Relaxed surfaces of SrCdMgP2 (P21/c)

Miller indices refer to the conventional cell with roughly a = 7.3 Å, b = 8.6 Å, c = 7.5 Å, beta = 90.0°. A slab's termination, or an adsorbate's site, needn't be the most stable one. Unless it was free, the lattice is the bulk crystal's, which may come from another functional.

A (102) slab (16 Cd, 16 Mg, 32 P and 16 Sr atoms), relaxed in r2SCAN:
80
Lattice="8.643 0 0 0 16.3679 0 0 0 27.3965" pbc="T T F"
Cd 1.047 4.373 8.116
Mg 5.439 4.418 8.05
Cd 3.274 12.557 8.116
Mg 7.526 12.602 8.05
P 3.288 3.131 8.392
P 7.518 3.064 8.429
P 5.446 11.248 8.429
P 1.033 11.315 8.392
Sr 5.403 0.796 8.705
Sr 1.082 0.872 8.691
Sr 7.562 8.98 8.705
Sr 3.239 9.056 8.691
P 1.12 6.823 8.934
P 5.362 6.779 8.91
P 3.201 15.007 8.934
P 7.603 14.963 8.91
Mg 3.239 5.555 9.733
Mg 1.083 13.739 9.733
Cd 7.553 5.65 9.81
Cd 5.411 13.834 9.81
Cd 3.266 2.674 10.995
Mg 7.534 2.735 11.03
Cd 1.055 10.858 10.995
Mg 5.431 10.919 11.03
P 1.037 1.445 11.737
P 3.284 9.629 11.737
P 5.446 1.383 11.778
P 7.518 9.567 11.778
Sr 5.395 7.3 12.034
Sr 1.086 7.368 12.028
Sr 7.57 15.484 12.034
Sr 3.235 15.552 12.028
P 7.607 5.031 12.338
P 3.2 5.095 12.289
P 5.358 13.215 12.338
P 1.121 13.279 12.289
Mg 1.113 3.756 13.027
Mg 3.209 11.94 13.027
Cd 5.379 3.823 13.059
Cd 7.586 12.007 13.059
Cd 1.057 0.936 14.337
Cd 3.264 9.12 14.337
Mg 5.434 1.004 14.37
Mg 7.531 9.187 14.37
P 5.443 7.848 15.107
P 1.036 7.913 15.058
P 7.522 16.032 15.107
P 3.285 16.097 15.058
Sr 3.248 5.644 15.362
Sr 7.557 5.576 15.369
Sr 1.073 13.827 15.362
Sr 5.408 13.76 15.369
P 1.125 3.376 15.618
P 3.197 11.56 15.618
P 5.359 3.314 15.659
P 7.606 11.498 15.659
Mg 3.212 2.025 16.366
Cd 7.588 2.086 16.402
Mg 1.109 10.209 16.366
Cd 5.377 10.27 16.402
Cd 1.09 7.293 17.587
Cd 3.232 15.477 17.587
Mg 5.404 7.389 17.664
Mg 7.56 15.573 17.664
P 7.523 6.121 18.462
P 3.281 6.164 18.487
P 1.04 14.348 18.487
P 5.442 14.304 18.462
Sr 5.404 3.887 18.705
Sr 1.081 3.964 18.692
Sr 3.24 12.147 18.692
Sr 7.561 12.071 18.705
P 7.61 1.628 19.004
P 3.197 1.696 18.968
P 5.355 9.812 19.004
P 1.125 9.88 18.968
Mg 1.117 0.342 19.346
Cd 5.369 0.386 19.281
Mg 3.204 8.526 19.346
Cd 7.596 8.57 19.281

A (100) slab (8 Cd, 8 Mg, 16 P and 8 Sr atoms), relaxed in r2SCAN:
40
Lattice="7.4876 0 0 0 8.643 0 0 0 28.1285" pbc="T T F"
Mg 0.624 1.094 7.846
Mg 4.368 3.228 7.846
Cd 0.624 5.388 7.961
Cd 4.367 7.577 7.961
P 3.09 1.122 8.46
P 6.834 3.199 8.46
P 3.146 5.362 8.463
P 6.889 7.602 8.463
Sr 5.629 5.39 10.408
Sr 1.885 7.575 10.408
Sr 5.601 1.093 10.454
Sr 1.857 3.229 10.454
P 0.595 1.038 12.343
P 4.339 3.284 12.343
P 0.652 5.443 12.298
P 4.396 7.521 12.298
Cd 3.122 1.06 13.084
Cd 6.866 3.261 13.084
Mg 3.112 5.429 13.143
Mg 6.856 7.535 13.143
Mg 0.632 1.108 14.985
Mg 4.376 3.214 14.985
Cd 0.622 5.382 15.045
Cd 4.366 7.583 15.045
P 3.092 1.122 15.83
P 6.836 3.2 15.83
P 3.15 5.359 15.786
P 6.893 7.605 15.786
Sr 5.604 1.068 17.721
Sr 1.86 3.253 17.721
Sr 5.631 5.414 17.674
Sr 1.887 7.55 17.674
P 0.599 1.041 19.666
P 4.343 3.281 19.666
P 0.655 5.444 19.669
P 4.399 7.521 19.669
Cd 3.121 1.066 20.167
Cd 6.865 3.255 20.167
Mg 3.121 5.416 20.283
Mg 6.864 7.549 20.283
